Relaxed point defects in Zr3SiO8 (I-42m)

Each is one defect in a periodic cell, named by the atoms that it adds and removes. Nearby atoms may have rearranged, and its site needn't be the most stable one. Unless it was free, the lattice is the bulk crystal's, which may come from another functional.

Nb in place of one Zr atom (NbO64Si8Zr23, charge -1, atomic moments summing to 1.8 μB), loosely relaxed in r2SCAN:
96
Lattice="-9.9327 0 0 0 -9.9327 0 -4.9663 -4.9663 10.4552" pbc="T T T"
Zr -0.005 -9.929 0.006
Si -2.49 -7.459 0
Si -7.442 -7.436 0
Zr -9.926 -4.965 0.005
Zr -4.962 -4.955 0.011
Zr -4.971 -0.008 0.011
O -1.544 -8.486 0.893
O -6.448 -8.44 0.875
O -3.484 -6.455 0.875
O -8.388 -6.408 0.891
O -6.429 -3.468 0.862
O -1.479 -3.471 0.865
O -8.452 -1.49 0.865
O -3.503 -1.494 0.861
O -8.991 -9.023 1.617
O -0.942 -5.871 1.616
O -4.042 -9.002 1.693
O -5.891 -5.894 1.693
O -8.978 -4.006 1.674
O -4.007 -4.023 1.686
O -0.955 -0.956 1.675
O -5.925 -0.94 1.687
Zr -7.489 -9.903 2.597
Zr -2.456 -9.895 2.623
Nb -9.936 -7.447 2.612
Zr -4.968 -7.449 2.614
Zr -7.48 -5.004 2.623
Zr -2.446 -4.996 2.597
Zr -9.934 -2.483 2.609
Zr -4.968 -2.483 2.609
O -8.379 -11.491 3.527
O -3.426 -11.458 3.535
O -6.493 -8.404 3.546
O -3.441 -6.496 3.546
O -11.487 -3.409 3.527
O -6.508 -3.443 3.535
O -11.51 -8.394 3.604
O -8.357 -6.506 3.603
O -10.925 -10.936 4.346
O -8.896 -8.994 4.328
O -10.971 -5.906 4.328
O -8.942 -3.965 4.346
O -5.955 -10.953 4.361
O -3.977 -8.93 4.355
O -5.957 -5.971 4.356
O -3.979 -3.948 4.36
Si -9.922 -9.94 5.222
Si -4.967 -9.938 5.226
Zr -7.453 -7.456 5.216
Zr -2.482 -7.444 5.217
Si -9.944 -4.96 5.221
Si -4.967 -4.962 5.226
Zr -7.442 -2.488 5.211
Zr -2.492 -2.48 5.211
O -8.936 -10.947 6.107
O -3.963 -10.927 6.11
O -10.908 -8.938 6.113
O -5.962 -8.944 6.111
O -8.958 -5.963 6.112
O -3.973 -5.957 6.111
O -10.931 -3.955 6.108
O -5.971 -3.974 6.11
O -11.477 -11.473 6.908
O -6.508 -11.481 6.912
O -8.392 -8.397 6.905
O -3.418 -8.387 6.911
O -11.474 -6.503 6.905
O -6.515 -6.513 6.912
O -8.389 -3.427 6.908
O -3.425 -3.419 6.911
Zr -9.932 -12.415 7.838
Zr -4.965 -12.415 7.848
Zr -12.411 -9.929 7.839
Zr -7.446 -9.936 7.838
Zr -9.932 -7.449 7.829
Zr -4.965 -7.448 7.839
Zr -12.416 -4.963 7.838
Zr -7.452 -4.968 7.839
O -10.875 -13.958 8.769
O -5.914 -13.956 8.771
O -13.951 -10.872 8.771
O -8.99 -10.871 8.768
O -10.868 -8.99 8.765
O -5.903 -8.996 8.764
O -13.962 -5.899 8.764
O -8.997 -5.906 8.764
O -13.412 -13.387 9.564
O -8.463 -13.41 9.569
O -11.402 -11.418 9.568
O -6.455 -11.438 9.564
O -8.443 -8.451 9.566
O -13.405 -8.442 9.566
O -6.46 -6.452 9.565
O -11.423 -6.444 9.566
Si -12.411 -7.447 10.451
Si -7.454 -7.448 10.451

Nb in place of one Zr atom (NbO64Si8Zr23, atomic moments summing to 0.9 μB), loosely relaxed in r2SCAN:
96
Lattice="-9.9327 0 0 0 -9.9327 0 -4.9663 -4.9663 10.4552" pbc="T T T"
Zr -4.968 -9.93 0
Zr -4.957 -4.955 0
Si -7.447 -2.47 0
Si -2.477 -2.482 0
O -1.524 -8.482 0.879
O -6.454 -8.439 0.881
O -8.396 -6.399 0.876
O -3.47 -6.444 0.88
O -6.449 -3.472 0.875
O -1.483 -3.492 0.875
O -8.44 -1.459 0.875
O -3.471 -1.476 0.875
O -8.998 -8.963 1.687
O -4.034 -8.993 1.683
O -5.892 -5.893 1.685
O -0.927 -5.921 1.689
O -8.992 -4.014 1.677
O -4.015 -4.016 1.682
O -5.911 -0.938 1.684
O -0.933 -0.94 1.68
Zr -7.458 -9.934 2.629
Zr -2.48 -9.926 2.603
Nb -9.936 -7.447 2.583
Zr -4.97 -7.448 2.603
Zr -7.462 -4.98 2.605
Zr -2.483 -4.971 2.629
Zr -9.936 -2.483 2.612
Zr -4.973 -2.484 2.61
O -8.383 -11.501 3.537
O -3.429 -11.471 3.538
O -11.45 -8.363 3.524
O -6.495 -8.394 3.543
O -8.413 -6.547 3.525
O -3.436 -6.515 3.542
O -11.482 -3.407 3.538
O -6.505 -3.438 3.539
O -10.934 -10.92 4.339
O -5.966 -10.932 4.346
O -8.877 -9.002 4.348
O -3.943 -8.945 4.345
O -5.988 -5.967 4.346
O -10.986 -5.909 4.346
O -8.932 -3.99 4.339
O -3.966 -3.98 4.345
Zr -2.487 -12.41 5.225
Si -9.919 -9.946 5.226
Si -4.958 -9.934 5.219
Zr -7.46 -7.467 5.223
Zr -12.405 -7.441 5.222
Si -9.946 -4.964 5.226
Si -4.974 -4.975 5.219
Zr -7.446 -2.498 5.224
O -8.946 -10.961 6.113
O -3.971 -10.936 6.106
O -10.912 -8.927 6.089
O -5.952 -8.933 6.1
O -8.954 -5.983 6.091
O -3.982 -5.977 6.101
O -10.922 -3.951 6.113
O -5.963 -3.974 6.104
O -11.475 -11.467 6.906
O -6.508 -11.482 6.912
O -8.389 -8.404 6.907
O -3.414 -8.388 6.908
O -11.475 -6.502 6.908
O -6.517 -6.517 6.911
O -8.39 -3.439 6.905
O -3.423 -3.425 6.91
Zr -9.927 -12.41 7.835
Zr -4.958 -12.413 7.841
Zr -12.407 -9.927 7.838
Zr -7.44 -9.936 7.839
Zr -9.926 -7.446 7.831
Zr -4.96 -7.445 7.835
Zr -12.408 -4.961 7.841
Zr -7.443 -4.969 7.838
O -10.875 -13.951 8.772
O -5.909 -13.953 8.77
O -13.948 -10.868 8.768
O -8.98 -10.869 8.772
O -10.867 -8.986 8.764
O -5.9 -8.993 8.765
O -13.957 -5.895 8.763
O -8.99 -5.902 8.764
O -13.419 -13.392 9.584
O -8.457 -13.403 9.567
O -11.398 -11.416 9.566
O -6.441 -11.424 9.583
O -13.415 -8.432 9.576
O -8.445 -8.439 9.571
O -6.442 -6.453 9.575
O -11.415 -6.444 9.57
Zr -4.969 -14.889 10.45
Zr -14.888 -9.929 10.449
Si -12.404 -12.399 10.452
Si -7.453 -12.419 10.453
